Relaxed surfaces of Hf2NiGa3 (Cm)

Miller indices refer to the conventional cell with roughly a = 9.7 Å, b = 4.2 Å, c = 6.4 Å, beta = 130.8°. A slab's termination, or an adsorbate's site, needn't be the most stable one. Unless it was free, the lattice is the bulk crystal's, which may come from another functional.

A (31-1) slab (12 Ga, 8 Hf and 4 Ni atoms), relaxed in r2SCAN with the first 12 atoms held:
24
Lattice="5.3127 0 0 -2.3618 7.2641 0 0 0 23.8878" pbc="T T F"
Ga 0.822 2.728 10.007
Hf 5.312 0 10.252
Ga 2.716 4.32 10.369
Ga 2.697 0.862 10.934
Hf 0.027 5.197 11.081
Ni 4.218 2.595 11.375
Ga 2.413 5.572 12.513
Hf 1.59 2.844 12.759
Ga -1.006 7.164 12.876
Ga -1.025 3.706 13.441
Hf 3.979 0.777 13.588
Ni 0.496 5.439 13.881
Ga 2.25 7.146 7.484
Ga 1.154 1.62 7.711
Hf 1.264 4.599 7.998
Ga -1.364 5.259 8.22
Hf 3.748 2.307 8.632
Ni 0.242 6.993 8.801
Ga 1.376 1.087 15.214
Hf 3.169 5.69 15.212
Ga 3.025 2.936 15.681
Hf 0.358 3.694 15.808
Ni 4.449 0.994 15.969
Ga 0.555 6.421 16.16

A (31-1) slab (12 Ga, 8 Hf and 4 Ni atoms), relaxed in r2SCAN with the first 12 atoms held:
24
Lattice="5.3127 0 0 -2.3618 7.2641 0 0 0 23.8878" pbc="T T F"
Ga 2.25 7.146 6.234
Ga 1.154 1.62 6.461
Hf 1.264 4.599 6.748
Ga -1.364 5.259 6.97
Hf 3.748 2.307 7.382
Ni 0.242 6.993 7.551
Ga 0.822 2.728 8.757
Hf 5.312 0 9.002
Ga 2.716 4.32 9.119
Ga 2.697 0.862 9.684
Hf 0.027 5.197 9.831
Ni 4.218 2.595 10.125
Ga 2.397 5.574 11.255
Hf 1.489 2.829 11.595
Ga -1.002 7.185 11.666
Ga -1.169 3.684 12.171
Hf 3.996 0.785 12.397
Ni 0.45 5.376 12.626
Ga 1.319 1.033 14.038
Hf 3.109 5.64 13.964
Ga 2.951 2.897 14.476
Hf 0.273 3.633 14.54
Ni 4.372 0.943 14.781
Ga 0.494 6.359 14.906

A (31-1) slab (12 Ga, 8 Hf and 4 Ni atoms), relaxed in r2SCAN with the first 12 atoms held:
24
Lattice="5.3127 0 0 -2.3618 7.2641 0 0 0 23.8878" pbc="T T F"
Ga 0.555 6.421 6.477
Ni 4.449 0.994 6.668
Hf 0.358 3.694 6.83
Ga 3.025 2.936 6.957
Ga 1.376 1.087 7.423
Hf 3.169 5.69 7.425
Ni 0.496 5.439 8.757
Hf 3.979 0.777 9.05
Ga -1.025 3.706 9.197
Ga -1.006 7.164 9.762
Hf 1.59 2.844 9.879
Ga 2.413 5.572 10.125
Ni 4.24 2.605 11.279
Hf 0.09 5.267 11.651
Ga 2.687 0.897 11.757
Ga 2.801 4.374 12.274
Hf 0.011 0.058 12.352
Ga 0.875 2.739 12.616
Ni 0.294 7.021 13.873
Hf 3.81 2.356 14.026
Ga -1.315 5.3 14.451
Hf 1.318 4.614 14.642
Ga 1.207 1.661 14.931
Ga 2.31 7.18 15.143

A (31-1) slab with N added as an adsorbate (24 Ga, 16 Hf, 1 N and 8 Ni atoms), relaxed in r2SCAN with the first 24 atoms held:
49
Lattice="2.9509 7.2641 0 -7.6745 7.2641 0 0 0 23.8878" pbc="T T F"
Ga -3.063 7.146 6.234
Ga 2.25 7.146 6.234
Ga -6.52 8.884 6.461
Ga -1.208 8.884 6.461
Hf -4.049 4.599 6.748
Hf 1.264 4.599 6.748
Ga -1.364 5.259 6.97
Ga -3.726 12.523 6.97
Hf -1.564 2.307 7.382
Hf -3.926 9.572 7.382
Ni -5.071 6.993 7.551
Ni 0.242 6.993 7.551
Ga 0.822 2.728 8.757
Ga -1.539 9.992 8.757
Hf -0.001 0 9.002
Hf -2.363 7.264 9.002
Ga -2.596 4.32 9.119
Ga -4.958 11.584 9.119
Ga -4.978 8.126 9.684
Ga 0.335 8.126 9.684
Hf -5.286 5.197 9.831
Hf 0.027 5.197 9.831
Ni -1.095 2.595 10.125
Ni -3.457 9.859 10.125
Ga -5.238 12.826 11.226
Ga -2.928 5.528 11.305
Ga -1.02 7.131 11.644
Ga -6.33 7.202 11.648
Hf -6.193 10.126 11.637
Hf -0.872 10.063 11.566
Ga -1.161 3.677 12.217
Ga -3.51 10.924 12.183
Hf -3.699 8.036 12.319
Hf 1.628 8.015 12.361
Ni -4.897 5.397 12.648
Ni 0.495 5.372 12.56
Ga -1.265 8.28 13.88
Hf -4.504 12.884 13.927
Ga -6.162 8.237 14.08
Hf -2.231 5.555 14.203
Ga -2.423 2.696 14.346
Ga -4.727 10.223 14.51
Hf -2.082 10.844 14.575
Ni -0.767 0.919 14.734
Hf 0.207 3.586 14.696
Ni -3.485 8.167 14.734
Ga 0.574 6.476 14.766
Ga -4.855 6.239 15.036
N -0.695 5.176 15.46

A (31-1) slab with N added as an adsorbate (24 Ga, 16 Hf, 1 N and 8 Ni atoms), relaxed in r2SCAN with the first 24 atoms held:
49
Lattice="2.9509 7.2641 0 -7.6745 7.2641 0 0 0 23.8878" pbc="T T F"
Ga -4.757 6.421 6.477
Ga 0.555 6.421 6.477
Ni -0.863 0.994 6.668
Ni -3.225 8.258 6.668
Hf 0.358 3.694 6.83
Hf -2.004 10.958 6.83
Ga -2.288 2.936 6.957
Ga -4.65 10.2 6.957
Hf -2.144 5.69 7.425
Ga -6.298 8.351 7.423
Ga -0.985 8.351 7.423
Hf -4.505 12.954 7.425
Ni -4.817 5.439 8.757
Ni 0.496 5.439 8.757
Hf -3.695 8.041 9.05
Hf 1.617 8.041 9.05
Ga -1.025 3.706 9.197
Ga -3.387 10.97 9.197
Ga -6.318 7.164 9.762
Ga -1.006 7.164 9.762
Hf -6.085 10.108 9.879
Hf -0.772 10.108 9.879
Ga -2.9 5.572 10.125
Ga -5.261 12.836 10.125
Ni -1.02 2.607 11.278
Ni -3.469 9.859 11.253
Hf 0.085 5.249 11.61
Hf -5.217 5.281 11.649
Ga -4.996 8.149 11.738
Ga 0.334 8.221 11.791
Hf -0.001 0.057 12.349
Ga -2.502 4.326 12.289
Hf -2.35 7.331 12.339
Ga -4.867 11.638 12.263
Ga -1.538 10.003 12.578
Ga 0.894 2.728 12.654
Ni -5.054 7.03 13.836
Ni 0.444 6.978 13.803
Hf -3.889 9.604 13.979
Hf -1.45 2.428 14.275
Ga -1.258 5.415 14.38
Ga -3.616 12.5 14.438
Hf 1.354 4.588 14.675
Hf -3.891 4.466 14.77
Ga -1.167 8.563 14.82
Ga -6.419 8.92 15.001
Ga 2.42 7.105 15.183
Ga -3.194 7.137 15.256
N -0.095 10.07 15.45
